Relaxed point defects in MgAsIn (P21/m)

Each is one defect in a periodic cell, named by the atoms that it adds and removes. Nearby atoms may have rearranged, and its site needn't be the most stable one. Unless it was free, the lattice is the bulk crystal's, which may come from another functional.

One Mg vacancy (As24In24Mg23), relaxed in r2SCAN:
71
Lattice="0.5581 0 13.1236 6.9857 -9.117 -6.6991 0 18.234 0" pbc="T T T"
In 4.927 -5.632 -3.78
In 4.98 -1.211 -3.834
In 4.98 3.49 -3.834
In 4.927 7.911 -3.78
In 6.726 -7.977 -2.968
In 6.938 -3.437 -2.998
In 6.841 1.14 -3.017
In 6.938 5.716 -2.998
As 3.506 -1.194 -1.502
As 3.506 3.473 -1.502
As 3.571 7.994 -1.352
As 3.571 12.519 -1.352
Mg 6.02 -5.673 -0.204
Mg 5.874 -1.001 -0.24
Mg 5.874 3.28 -0.24
Mg 6.02 7.953 -0.204
Mg 1.226 -1.04 -0.124
Mg 1.226 3.319 -0.124
Mg 1.166 7.961 -0.146
Mg 1.166 12.552 -0.146
Mg 3.669 -3.406 0.017
Mg 3.669 5.685 0.017
Mg 3.69 10.257 0.086
As 6.099 -3.33 1.165
As 6.099 5.609 1.165
As 6.14 10.257 1.235
As 6.277 1.14 1.265
As 1.289 5.66 1.265
As 1.272 10.257 1.283
As 1.289 14.853 1.265
As 1.247 1.14 1.427
In 2.784 -0.968 2.778
In 2.784 3.247 2.778
In 2.832 7.981 2.829
In 2.832 12.532 2.829
In 4.679 -3.309 3.552
In 4.822 1.14 3.556
In 4.679 5.588 3.552
In 4.768 10.257 3.672
As 6.302 -5.77 5.149
As 6.262 -1.142 5.126
As 6.262 3.422 5.126
As 6.302 8.049 5.149
As 1.421 -1.172 5.239
As 1.421 3.451 5.239
As 1.382 7.986 5.21
As 1.382 12.527 5.21
Mg 3.87 7.997 6.316
Mg 3.87 12.516 6.316
Mg 3.868 -1.147 6.37
Mg 3.868 3.426 6.37
Mg 6.399 -3.456 6.515
Mg 6.399 5.736 6.515
Mg 1.531 1.14 6.647
Mg 6.354 1.14 6.585
Mg 1.522 5.73 6.689
Mg 1.568 10.257 6.662
Mg 6.385 10.257 6.69
Mg 1.522 14.783 6.689
As 4 -3.457 7.78
As 3.966 1.14 7.814
As 4 5.736 7.78
As 3.976 10.257 7.811
In 0.712 7.969 9.418
In 0.712 12.544 9.418
In 0.724 3.31 9.451
In 0.724 17.203 9.451
In 2.606 5.613 10.212
In 2.588 10.257 10.217
In 2.606 14.9 10.212
In 2.773 1.14 10.398
